Relaxed surfaces of Lu2MnMo2O12 (Pbcn)

Miller indices refer to the conventional cell with roughly a = 13.7 Å, b = 9.7 Å, c = 9.8 Å. A slab's termination, or an adsorbate's site, needn't be the most stable one. Unless it was free, the lattice is the bulk crystal's, which may come from another functional.

A (100) slab (8 Lu, 4 Mn, 8 Mo and 48 O atoms, net moment 4 μB), relaxed in r2SCAN:
68
Lattice="9.7664 0 0 0 9.7417 0 0 0 28.7396" pbc="T T F"
O 4.501 1.568 7.565
O 9.384 8.174 7.565
O 1.907 1.387 8.732
O 6.79 8.355 8.732
Mo 3.64 0.932 8.87
O 8.703 0.859 8.91
Mo 8.523 8.81 8.87
O 3.82 8.883 8.91
Lu 0.247 2.354 9.618
Lu 5.13 7.387 9.618
O 8.45 3.858 9.835
O 1.596 4.102 9.78
O 6.479 5.639 9.78
O 3.567 5.884 9.835
O 4.293 1.602 10.397
O 9.176 8.14 10.397
Mn 7.369 4.676 10.746
Mn 2.486 5.065 10.746
O 6.36 3.65 11.514
O 1.477 6.092 11.514
O 0.482 1.745 11.614
O 5.365 7.996 11.614
O 3.303 4.174 11.851
O 8.186 5.568 11.851
Lu 4.674 2.496 12.303
Lu 9.557 7.245 12.303
O 5.939 0.771 12.873
O 1.056 8.97 12.873
Mo 1.209 0.974 13.044
Mo 6.092 8.768 13.044
O 2.907 1.434 13.14
O 7.79 8.308 13.14
O 5.226 3.368 14.267
O 0.343 6.374 14.267
O 0.343 1.503 14.473
O 5.226 8.239 14.473
O 7.79 3.437 15.6
O 2.907 6.304 15.6
Mo 6.092 3.897 15.696
Mo 1.209 5.844 15.696
O 1.056 4.1 15.867
O 5.939 5.642 15.867
Lu 9.557 2.375 16.436
Lu 4.674 7.367 16.436
O 8.186 0.697 16.889
O 3.303 9.044 16.889
O 5.365 3.126 17.126
O 0.482 6.616 17.126
O 1.477 1.221 17.225
O 6.36 8.52 17.225
Mn 2.486 0.194 17.993
Mn 7.369 9.547 17.993
O 9.176 3.269 18.343
O 4.293 6.473 18.343
O 3.567 1.013 18.905
O 8.45 8.728 18.905
O 6.479 0.769 18.959
O 1.596 8.973 18.959
Lu 5.13 2.517 19.122
Lu 0.247 7.225 19.122
O 3.82 4.012 19.829
O 8.703 5.73 19.829
Mo 8.523 3.939 19.87
Mo 3.64 5.803 19.87
O 6.79 3.484 20.007
O 1.907 6.258 20.007
O 9.384 3.303 21.174
O 4.501 6.439 21.174

A (010) slab (16 Lu, 8 Mn, 16 Mo and 96 O atoms, net moment 7.9 μB), relaxed in r2SCAN:
136
Lattice="9.7664 0 0 0 13.6521 0 0 0 36.2985" pbc="T T F"
O 6.625 1.067 7.595
O 8.024 12.585 7.595
O 8.746 4.955 7.667
O 5.903 8.697 7.667
Mn 7.325 0 8.493
Mo 8.643 4.869 9.347
Mo 6.007 8.783 9.347
O 8.441 0.73 9.434
O 6.208 12.922 9.434
O 6.931 4.64 9.818
O 7.718 9.012 9.818
O 9.632 3.466 9.92
O 5.018 10.187 9.92
O 9.254 6.404 10.051
O 5.396 7.248 10.051
Lu 0.039 1.612 10.89
Lu 4.844 12.041 10.89
Lu 5.368 5.39 11.092
Lu 9.282 8.262 11.092
O 4.35 0.502 11.327
O 0.533 13.15 11.327
O 4.521 3.371 11.355
O 0.362 10.281 11.355
O 1.986 2.042 11.734
O 2.897 11.61 11.734
Mo 3.729 1.973 12.078
O 3.554 6.063 12.118
O 1.329 7.589 12.118
Mo 1.155 11.679 12.078
O 8.585 1.931 12.532
O 6.065 11.721 12.532
O 6.645 5.647 12.688
O 8.005 8.005 12.688
Mn 2.442 6.826 13.046
Mn 7.325 6.826 13.662
O 4.035 1.918 13.809
O 0.849 11.734 13.809
O 1.684 5.722 13.99
O 3.199 7.93 13.99
Mo 8.603 1.987 14.323
Mo 6.046 11.665 14.323
O 8.493 6.136 14.58
O 6.157 7.516 14.58
O 9.243 0.469 14.923
O 6.958 2.206 14.876
O 9.633 3.297 14.856
O 5.017 10.355 14.856
O 7.691 11.446 14.876
O 5.406 13.183 14.923
Lu 0.338 5.286 15.675
Lu 4.545 8.367 15.675
Lu 5.062 1.542 15.792
Lu 9.588 12.11 15.792
O 4.753 3.597 16.4
O 0.13 10.055 16.4
O 4.141 6.412 16.579
O 0.742 7.24 16.579
O 2.041 4.478 16.794
O 2.842 9.174 16.794
O 3.33 1.002 16.946
O 1.553 12.651 16.946
Mo 3.727 4.808 17.174
Mo 1.156 8.844 17.174
O 8.836 4.767 17.379
O 5.814 8.885 17.379
O 6.309 0.891 17.457
O 8.34 12.761 17.457
Mn 2.442 0 17.906
Mn 7.325 0 18.393
O 1.426 0.891 18.841
O 3.457 12.761 18.841
O 3.952 4.767 18.92
O 0.931 8.885 18.92
Mo 8.611 4.808 19.124
Mo 6.039 8.844 19.124
O 8.213 1.002 19.352
O 6.436 12.651 19.352
O 6.925 4.478 19.504
O 7.725 9.174 19.504
O 9.024 6.412 19.72
O 5.625 7.24 19.72
O 9.636 3.597 19.898
O 5.013 10.055 19.898
Lu 0.179 1.542 20.506
Lu 4.705 12.11 20.506
Lu 5.221 5.286 20.623
Lu 9.428 8.367 20.623
O 4.36 0.469 21.376
O 2.075 2.206 21.422
O 4.75 3.297 21.443
O 0.133 10.355 21.443
O 2.808 11.446 21.422
O 0.523 13.183 21.376
O 3.609 6.136 21.719
O 1.274 7.516 21.719
Mo 3.72 1.987 21.976
Mo 1.163 11.665 21.976
O 6.568 5.722 22.309
O 8.082 7.93 22.309
O 8.918 1.918 22.49
O 5.732 11.734 22.49
Mn 2.442 6.826 22.637
Mn 7.325 6.826 23.253
O 1.762 5.647 23.61
O 3.122 8.005 23.61
O 3.702 1.931 23.766
O 1.181 11.721 23.766
Mo 8.612 1.973 24.22
O 8.438 6.063 24.18
O 6.212 7.589 24.18
Mo 6.038 11.679 24.22
O 6.869 2.042 24.564
O 7.78 11.61 24.564
O 9.404 3.371 24.943
O 5.245 10.281 24.943
O 9.233 0.502 24.972
O 5.417 13.15 24.972
Lu 0.485 5.39 25.206
Lu 4.398 8.262 25.206
Lu 4.922 1.612 25.409
Lu 9.728 12.041 25.409
O 4.371 6.404 26.248
O 0.513 7.248 26.248
O 4.748 3.466 26.379
O 0.135 10.187 26.379
O 2.048 4.64 26.48
O 2.835 9.012 26.48
O 3.558 0.73 26.865
O 1.325 12.922 26.865
Mo 3.76 4.869 26.951
Mo 1.124 8.783 26.951
Mn 2.442 0 27.805
O 3.863 4.955 28.631
O 1.02 8.697 28.631
O 1.742 1.067 28.704
O 3.141 12.585 28.704

A (001) slab (16 Lu, 8 Mn, 16 Mo and 96 O atoms, net moment 8 μB), relaxed in r2SCAN with the first 90 atoms held:
136
Lattice="9.7417 0 0 0 13.6521 0 0 0 37.1225" pbc="T T F"
O 4.083 1.872 12.246
O 8.954 4.955 12.246
Mo 5.833 1.998 12.44
Mo 0.962 4.828 12.44
O 1.087 0.659 12.503
O 5.958 6.167 12.503
O 4.111 7.989 13.004
O 8.982 12.49 13.004
O 1.337 9.085 13.213
O 6.208 11.393 13.213
Mn 0.169 0 13.678
Mn 5.04 6.826 13.678
O 6.208 2.259 14.144
O 1.337 4.567 14.144
O 8.982 1.163 14.352
O 4.111 5.663 14.352
O 5.958 7.485 14.853
Mo 0.962 8.824 14.916
Mo 5.833 11.654 14.916
O 1.087 12.993 14.853
O 8.954 8.698 15.11
O 4.083 11.781 15.11
O 1.711 7.321 15.441
O 6.582 13.157 15.441
Lu 7.383 1.523 15.838
Lu 2.512 5.303 15.838
O 1.579 10.163 15.882
O 6.449 10.315 15.882
O 3.292 3.337 16.357
O 8.163 3.489 16.357
Lu 7.229 8.349 16.402
Lu 2.358 12.129 16.402
O 3.159 0.495 16.798
O 8.03 6.331 16.798
O 5.658 1.872 17.129
O 0.788 4.955 17.129
Mo 3.909 1.998 17.323
Mo 8.78 4.828 17.323
O 8.654 0.659 17.386
O 3.783 6.167 17.386
O 5.631 7.989 17.887
O 0.76 12.49 17.887
O 8.405 9.085 18.096
O 3.534 11.393 18.096
Mn 9.572 0 18.561
Mn 4.701 6.826 18.561
O 3.534 2.259 19.027
O 8.405 4.567 19.027
O 0.76 1.163 19.235
O 5.631 5.663 19.235
O 3.783 7.485 19.736
O 8.654 12.993 19.736
Mo 8.78 8.824 19.799
Mo 3.909 11.654 19.799
O 0.788 8.698 19.994
O 5.658 11.781 19.994
O 8.03 7.321 20.325
O 3.159 13.157 20.325
Lu 2.358 1.523 20.721
Lu 7.229 5.303 20.721
O 8.163 10.163 20.765
O 3.292 10.315 20.765
O 6.449 3.337 21.24
O 1.579 3.489 21.24
Lu 2.512 8.349 21.285
Lu 7.383 12.129 21.285
O 6.582 0.495 21.681
O 1.711 6.331 21.681
O 4.083 1.872 22.012
O 8.954 4.955 22.012
Mo 5.833 1.998 22.207
Mo 0.962 4.828 22.207
O 1.087 0.659 22.27
O 5.958 6.167 22.27
O 4.111 7.989 22.771
O 8.982 12.49 22.771
O 1.337 9.085 22.979
O 6.208 11.393 22.979
Mn 0.169 0 23.444
Mn 5.04 6.826 23.444
O 6.208 2.259 23.91
O 1.337 4.567 23.91
O 8.982 1.163 24.118
O 4.111 5.663 24.118
O 5.958 7.485 24.619
O 1.087 12.993 24.619
Mo 0.962 8.824 24.682
Mo 5.833 11.654 24.682
O 8.954 8.698 24.877
O 4.083 11.781 24.877
O 8.861 0.564 7.67
O 8.601 9.088 8.326
O 3.711 11.476 8.292
Mn 9.098 0.873 9.181
O 0.937 1.239 9.411
O 8.226 2.11 9.614
Mo 3.975 11.65 9.949
Mo 8.76 8.686 9.954
O 8.691 13.23 10.076
O 7.868 7.107 10.228
O 5.729 11.795 10.218
O 0.757 8.453 10.305
O 3.191 13.181 10.496
O 3.339 10.176 10.789
O 8.137 10.048 10.939
Lu 2.32 1.371 11.094
Lu 7.227 5.346 11.197
O 6.379 3.369 11.425
O 1.576 3.482 11.48
Lu 7.426 12.031 11.51
Lu 2.47 8.433 11.615
O 6.576 0.504 11.92
O 1.768 6.293 11.894
O 1.705 7.33 25.202
O 6.639 13.119 25.229
Lu 7.341 1.607 25.507
Lu 2.555 5.205 25.612
O 6.447 10.308 25.642
O 1.508 10.195 25.697
Lu 2.356 12.172 25.925
Lu 7.191 8.197 26.028
O 3.266 3.222 26.184
O 8.209 3.35 26.334
O 8.062 6.355 26.626
O 5.628 1.627 26.817
O 2.997 0.281 26.895
O 0.859 4.969 26.904
O 3.82 6.403 27.047
Mo 3.889 1.86 27.168
Mo 8.846 4.824 27.174
O 3.355 8.936 27.508
O 5.808 8.065 27.712
Mn 4.227 7.699 27.942
O 3.731 2.262 28.797
O 8.582 4.65 28.83
O 3.99 7.391 29.452
